Relaxed surfaces of Ac3Pt4Ga4 (Immm)

Miller indices refer to the conventional cell with roughly a = 4.3 Å, b = 4.5 Å, c = 26.4 Å. A slab's termination, or an adsorbate's site, needn't be the most stable one. Unless it was free, the lattice is the bulk crystal's, which may come from another functional.

A (107) slab (9 Ac, 12 Ga and 12 Pt atoms), relaxed in r2SCAN:
33
Lattice="4.4537 0 0 -2.2269 20.0302 0 0 0 22.8523" pbc="T T F"
Ga 0.003 4.018 8.022
Ga 2.227 9.917 8.155
Ac 0 7.425 8.439
Pt 0 15.682 8.509
Pt 0.001 1.546 8.564
Ac 0.001 19.206 8.669
Ac 2.227 13.222 8.767
Pt 2.23 5.015 8.909
Pt 0 10.831 8.928
Ga 2.226 16.633 8.992
Ga 2.228 2.493 9.322
Ga 2.227 6.822 10.687
Ga 0 0.853 10.917
Pt 2.227 18.312 10.939
Pt 0 12.586 11.106
Ac 0.001 4.308 11.389
Ac 2.227 10.058 11.426
Ac -0.001 15.808 11.464
Pt 0 7.531 11.746
Pt 2.227 1.805 11.913
Ga 0 19.264 11.935
Ga 2.226 13.295 12.165
Ga 2.226 17.624 13.531
Ga 2.228 3.484 13.86
Pt 0 9.285 13.924
Pt 2.224 15.102 13.943
Ac 2.227 6.895 14.085
Ac -0.001 0.911 14.183
Pt 0 4.434 14.343
Pt -0.001 18.57 14.288
Ac 0 12.691 14.414
Ga 2.227 10.199 14.697
Ga -0.003 16.099 14.83

A (107) slab with O added as an adsorbate (18 Ac, 24 Ga, 1 O and 24 Pt atoms), relaxed in r2SCAN with the first 34 atoms held:
67
Lattice="8.9074 0 0 -2.2269 20.0302 0 0 0 22.8523" pbc="T T F"
Ga 0.003 4.018 6.772
Ga 4.457 4.018 6.772
Ga 2.227 9.917 6.905
Ga 6.68 9.917 6.905
Ac 0 7.425 7.189
Ac 4.454 7.425 7.189
Pt 0.001 1.546 7.314
Pt 4.454 1.546 7.314
Pt 0 15.682 7.259
Pt 4.453 15.682 7.259
Ac 0.001 19.206 7.419
Ac 4.454 19.206 7.419
Ac 2.227 13.222 7.517
Ac 6.681 13.222 7.517
Pt 2.23 5.015 7.659
Pt 6.683 5.015 7.659
Pt 0 10.831 7.678
Pt 4.454 10.831 7.678
Ga 2.226 16.633 7.742
Ga 6.68 16.633 7.742
Ga 2.228 2.493 8.072
Ga 6.681 2.493 8.072
Ga 2.227 6.822 9.437
Ga 6.681 6.822 9.437
Ga 0 0.853 9.667
Ga 4.454 0.853 9.667
Pt 2.227 18.312 9.689
Pt 6.681 18.312 9.689
Pt 0 12.586 9.856
Pt 4.453 12.586 9.856
Ac 0.001 4.308 10.139
Ac 4.455 4.308 10.139
Ac 2.227 10.058 10.176
Ac 6.681 10.058 10.176
Ac -0.01 15.793 10.216
Ac 4.461 15.79 10.216
Pt 0.006 7.551 10.487
Pt 4.449 7.551 10.489
Pt 2.226 1.784 10.674
Pt 6.681 1.778 10.672
Ga -0.001 19.249 10.686
Ga 4.453 19.245 10.687
Ga 2.226 13.336 10.848
Ga 6.68 13.266 10.992
Ga 2.226 17.684 12.265
Ga 6.676 17.656 12.266
Ga 2.225 3.48 12.629
Ga 6.683 3.48 12.614
Pt 2.225 15.171 12.61
Pt -0.02 9.311 12.669
Pt 4.477 9.316 12.67
Pt 6.678 15.14 12.675
Ac 6.68 6.846 12.843
Ac 2.229 6.852 12.818
Ac -0.003 0.939 12.94
Ac 4.453 0.952 12.938
Pt 0.001 4.448 13.078
Pt 4.453 4.442 13.079
Pt -0.008 18.582 13.054
Pt 4.455 18.584 13.057
Ac 0.177 12.601 13.269
Ac 4.274 12.6 13.269
Ga 6.683 10.182 13.466
Ga -0.011 16.093 13.551
Ga 4.46 16.094 13.551
Ga 2.227 9.953 13.695
O 2.226 11.792 14.159
